Relaxed crystal structures

CsGdZnSe3 (Cmcm), relaxed in r2SCAN+rVV10:
{"group": "Cmcm", "cell": {"a": 4.159, "b": 15.772, "c": 10.998}, "sites": [["Cs", "4c", 0, 0.2592, 0.25], ["Gd", "4a", 0, 0, 0], ["Zn", "4c", 0, 0.5407, 0.25], ["Se", "4c", 0, 0.9459, 0.25], ["Se", "8f", 0, 0.38, 0.5607]]}

GdNiGa4 (Cmcm), relaxed in r2SCAN+rVV10:
{"group": "Cmcm", "cell": {"a": 4.068, "b": 15.207, "c": 6.5}, "sites": [["Gd", "4c", 0, 0.6175, 0.25], ["Ni", "4c", 0, 0.2758, 0.25], ["Ga", "4c", 0, 0.4274, 0.25], ["Ga", "4a", 0, 0, 0], ["Ga", "8f", 0, 0.8131, 0.0524]]}

GdNiZnGa3 (Cmcm), relaxed in r2SCAN+rVV10:
{"group": "Cmcm", "cell": {"a": 4.074, "b": 15.304, "c": 6.357}, "sites": [["Gd", "4c", 0, 0.6215, 0.25], ["Ni", "4c", 0, 0.2788, 0.25], ["Ga", "4c", 0, 0.4305, 0.25], ["Zn", "4a", 0, 0, 0], ["Ga", "8f", 0, 0.8152, 0.0501]]}

GdIrZn3Ga (Cmcm), relaxed in r2SCAN+rVV10:
{"group": "Cmcm", "cell": {"a": 4.185, "b": 15.214, "c": 6.599}, "sites": [["Gd", "4c", 0, 0.6293, 0.25], ["Ir", "4c", 0, 0.2712, 0.25], ["Ga", "4c", 0, 0.4334, 0.25], ["Zn", "4a", 0, 0, 0], ["Zn", "8f", 0, 0.825, 0.0583]]}

GdCoZnGa3 (Cmcm), relaxed in r2SCAN+rVV10:
{"group": "Cmcm", "cell": {"a": 4.034, "b": 15.376, "c": 6.386}, "sites": [["Gd", "4c", 0, 0.6211, 0.25], ["Co", "4c", 0, 0.2763, 0.25], ["Ga", "4c", 0, 0.4273, 0.25], ["Zn", "4a", 0, 0, 0], ["Ga", "8f", 0, 0.8135, 0.0512]]}

GdPtZn2Ga2 (Cmcm), relaxed in r2SCAN+rVV10:
{"group": "Cmcm", "cell": {"a": 4.178, "b": 15.634, "c": 6.478}, "sites": [["Gd", "4c", 0, 0.6247, 0.25], ["Pt", "4c", 0, 0.278, 0.25], ["Zn", "4c", 0, 0.4387, 0.25], ["Zn", "4a", 0, 0, 0], ["Ga", "8f", 0, 0.8255, 0.0499]]}

GdNiZnGa2Al (Cmcm), relaxed in r2SCAN+rVV10:
{"group": "Cmcm", "cell": {"a": 4.052, "b": 15.338, "c": 6.378}, "sites": [["Gd", "4c", 0, 0.6229, 0.25], ["Ni", "4c", 0, 0.277, 0.25], ["Al", "4c", 0, 0.4276, 0.25], ["Zn", "4a", 0, 0, 0], ["Ga", "8f", 0, 0.816, 0.0512]]}

GdNiCuZnGa2 (Cmcm), relaxed in r2SCAN+rVV10:
{"group": "Cmcm", "cell": {"a": 3.957, "b": 15.023, "c": 6.459}, "sites": [["Gd", "4c", 0, 0.6224, 0.25], ["Ni", "4c", 0, 0.2697, 0.25], ["Zn", "4c", 0, 0.4295, 0.25], ["Cu", "4a", 0, 0, 0], ["Ga", "8f", 0, 0.8209, 0.0563]]}

GdPdZnGa3 (Cmcm), relaxed in r2SCAN+rVV10:
{"group": "Cmcm", "cell": {"a": 4.23, "b": 15.542, "c": 6.45}, "sites": [["Gd", "4c", 0, 0.6228, 0.25], ["Pd", "4c", 0, 0.2799, 0.25], ["Ga", "4c", 0, 0.4377, 0.25], ["Zn", "4a", 0, 0, 0], ["Ga", "8f", 0, 0.8247, 0.049]]}

GdNiZnGa3 (Cmcm), relaxed in r2SCAN:
{"group": "Cmcm", "cell": {"a": 4.09, "b": 15.373, "c": 6.387}, "sites": [["Gd", "4c", 0, 0.6214, 0.25], ["Ni", "4c", 0, 0.2789, 0.25], ["Ga", "4c", 0, 0.4303, 0.25], ["Zn", "4a", 0, 0, 0], ["Ga", "8f", 0, 0.8148, 0.0501]]}

GdNiZnGa3 (Pmma), relaxed in r2SCAN+rVV10:
{"group": "Pmma", "cell": {"a": 7.246, "b": 4.005, "c": 6.768}, "sites": [["Gd", "2e", 0.25, 0, 0.3745], ["Ni", "2e", 0.25, 0, 0.7937], ["Zn", "2f", 0.25, 0.5, 0.0489], ["Ga", "2a", 0, 0, 0], ["Ga", "4j", 0.0639, 0.5, 0.6894]]}
